Relaxed crystal structures

YMg11Ni (C2/m), relaxed in r2SCAN:
{"group": "C2/m", "cell": {"a": 5.656, "b": 14.203, "c": 7.526, "beta": 110.97}, "sites": [["Y", "2a", 0, 0, 0], ["Mg", "2c", 0, 0, 0.5], ["Mg", "4e", 0.25, 0.25, 0], ["Mg", "8j", 0.0939, 0.3985, 0.2204], ["Mg", "8j", 0.1929, 0.1669, 0.3605], ["Ni", "2d", 0, 0.5, 0.5]]}

Mg6Ni (P-1), relaxed in r2SCAN:
{"group": "P-1", "cell": {"a": 5.65, "b": 5.685, "c": 8.639, "alpha": 80.86, "beta": 87.62, "gamma": 84.72}, "sites": [["Mg", "2i", 0.0568, 0.2719, 0.2519], ["Mg", "2i", 0.1582, 0.8035, 0.1245], ["Mg", "2i", 0.193, 0.3327, 0.5878], ["Mg", "2i", 0.2987, 0.8378, 0.4713], ["Mg", "2i", 0.3092, 0.3872, 0.9341], ["Mg", "2i", 0.4177, 0.9168, 0.806], ["Ni", "2i", 0.4339, 0.4722, 0.3202]]}

NdMg5Ni (Cmcm), relaxed in r2SCAN:
{"group": "Cmcm", "cell": {"a": 4.529, "b": 9.92, "c": 13.575}, "sites": [["Nd", "4c", 0, 0.1108, 0.25], ["Mg", "4a", 0, 0, 0], ["Mg", "8f", 0, 0.2901, 0.5761], ["Mg", "8f", 0, 0.4047, 0.1406], ["Ni", "4c", 0, 0.831, 0.25]]}

Mg4NiPb (Immm), relaxed in r2SCAN:
{"group": "Immm", "cell": {"a": 5.122, "b": 7.148, "c": 13.703}, "sites": [["Mg", "4g", 0, 0.2875, 0], ["Mg", "4i", 0, 0, 0.1642], ["Mg", "8l", 0, 0.2614, 0.3743], ["Ni", "4e", 0.2809, 0, 0], ["Pb", "4j", 0.5, 0, 0.3135]]}

Mg4NiPb (P4/nbm), relaxed in r2SCAN:
{"group": "P4/nbm", "origin": 1, "cell": {"a": 6.693, "c": 5.517}, "sites": [["Ni", "2a", 0, 0, 0], ["Pb", "2b", 0, 0, 0.5], ["Mg", "8m", 0.1635, 0.6635, 0.2145]]}

Mg3NiRh2 (Cmmm), relaxed in r2SCAN:
{"group": "Cmmm", "cell": {"a": 4.296, "b": 12.907, "c": 3.114}, "sites": [["Mg", "2a", 0, 0, 0], ["Mg", "4i", 0, 0.3329, 0], ["Ni", "2c", 0.5, 0, 0.5], ["Rh", "4j", 0, 0.163, 0.5]]}

Mg4NiSn (Immm), relaxed in r2SCAN:
{"group": "Immm", "cell": {"a": 5.048, "b": 7.112, "c": 13.569}, "sites": [["Mg", "4g", 0, 0.2893, 0], ["Mg", "4i", 0, 0, 0.1664], ["Mg", "8l", 0, 0.26, 0.371], ["Ni", "4e", 0.28, 0, 0], ["Sn", "4j", 0.5, 0, 0.3148]]}

Mg6Ni (Cmcm), relaxed in r2SCAN:
{"group": "Cmcm", "cell": {"a": 8.319, "b": 7.288, "c": 9.163}, "sites": [["Ni", "4c", 0, 0.4646, 0.25], ["Mg", "8e", 0.3278, 0, 0], ["Mg", "8f", 0, 0.1652, 0.0884], ["Mg", "8g", 0.3166, 0.2878, 0.25]]}
